Relaxed crystal structures

LiBe2GaTe4 (I-42m), relaxed in r2SCAN:
{"group": "I-42m", "cell": {"a": 5.896, "c": 11.871}, "sites": [["Li", "2a", 0, 0, 0], ["Be", "4d", 0, 0.5, 0.25], ["Ga", "2b", 0, 0, 0.5], ["Te", "8i", 0.2515, 0.2515, 0.136]]}
